Relaxed structures: InAs0.75Sb0.25/Al0.0625Ga0.9375Sb on InAs(001)

Each layer is strained to the substrate's lattice, and an alloy is one quasirandom cell.

A superlattice of the two layers (Al2As18Ga22In24Sb30), relaxed in r2SCAN:
96
Lattice="8.6069 0 0 0 8.6069 0 0 0 37.3616" pbc="T T T"
In 0.082 4.271 0.695
In 4.322 0.002 0.845
In 8.591 0.034 0.801
In 4.215 4.304 0.751
As 2.133 0.025 2.324
As 2.125 4.274 2.328
As 6.478 0.035 2.39
Sb 6.476 4.284 2.363
In 2.074 6.456 3.804
In 2.145 2.145 3.905
In 6.565 6.544 3.966
In 6.457 2.08 4.062
As 0.054 2.139 5.519
As 4.245 2.135 5.514
As 0.075 6.468 5.511
Sb 4.261 6.463 5.504
In 0.088 4.303 7.044
In 0.102 0 7.061
In 4.197 0.083 7.145
In 4.209 4.212 7.127
As 2.127 0.012 8.724
Sb 6.473 0.011 8.727
As 2.128 4.291 8.722
Sb 6.472 4.29 8.729
In 2.149 6.467 10.248
In 2.139 2.14 10.263
In 6.464 2.15 10.478
In 6.45 6.455 10.458
As 0.066 2.132 11.881
As 4.238 2.133 11.886
As 0.061 6.476 11.885
As 4.235 6.476 11.886
In 0.033 0.016 13.442
In 0.11 4.291 13.359
In 4.185 4.306 13.38
In 4.271 0 13.463
As 2.138 0.018 15.018
As 6.47 0.028 14.957
As 2.134 4.281 15.016
Sb 6.463 4.289 14.965
In 2.075 6.452 16.5
In 6.551 6.554 16.548
In 2.148 2.148 16.582
In 6.457 2.067 16.631
As 0.012 2.14 18.158
As 4.292 2.127 18.159
As 0.021 6.468 18.16
Sb 4.299 6.471 18.166
Al 0.02 0.005 19.464
Ga 4.31 4.194 19.542
Ga 8.604 4.3 19.477
Ga 4.282 0.101 19.592
Sb 6.479 0.02 21.045
Sb 2.139 4.283 21.042
Sb 6.471 4.28 21.049
Sb 2.125 0.023 21.083
Ga 6.483 2.146 22.602
Ga 2.126 2.162 22.611
Ga 2.154 6.448 22.568
Ga 6.454 6.458 22.556
Sb 4.306 2.155 24.106
Sb 4.307 6.452 24.1
Sb 8.605 6.452 24.102
Sb 8.605 2.155 24.157
Ga 4.303 -0.001 25.64
Ga 4.305 4.304 25.638
Ga 8.606 4.315 25.658
Ga 0 8.595 25.656
Sb 2.158 4.307 27.175
Sb 6.449 4.307 27.175
Sb 2.155 8.603 27.183
Sb 6.452 8.603 27.183
Ga 2.155 2.157 28.71
Ga 6.452 2.16 28.707
Ga 2.157 6.45 28.714
Ga 6.45 6.447 28.711
Sb 4.306 2.157 30.247
Sb 8.605 2.164 30.239
Sb 8.605 6.442 30.239
Sb 4.306 6.45 30.246
Ga 0.003 4.304 31.792
Ga 4.301 4.307 31.787
Ga 4.312 8.603 31.769
Al 8.594 8.606 31.774
Sb 2.157 4.309 33.333
Sb 6.451 4.308 33.324
Sb 2.163 8.6 33.285
Sb 6.44 8.602 33.328
Ga 2.175 2.124 34.829
Ga 6.437 2.154 34.856
Ga 2.156 6.482 34.856
Ga 6.451 6.453 34.878
Sb 0.013 2.122 36.324
Sb 4.295 2.129 36.392
Sb 0.01 6.484 36.386
Sb 4.293 6.48 36.397
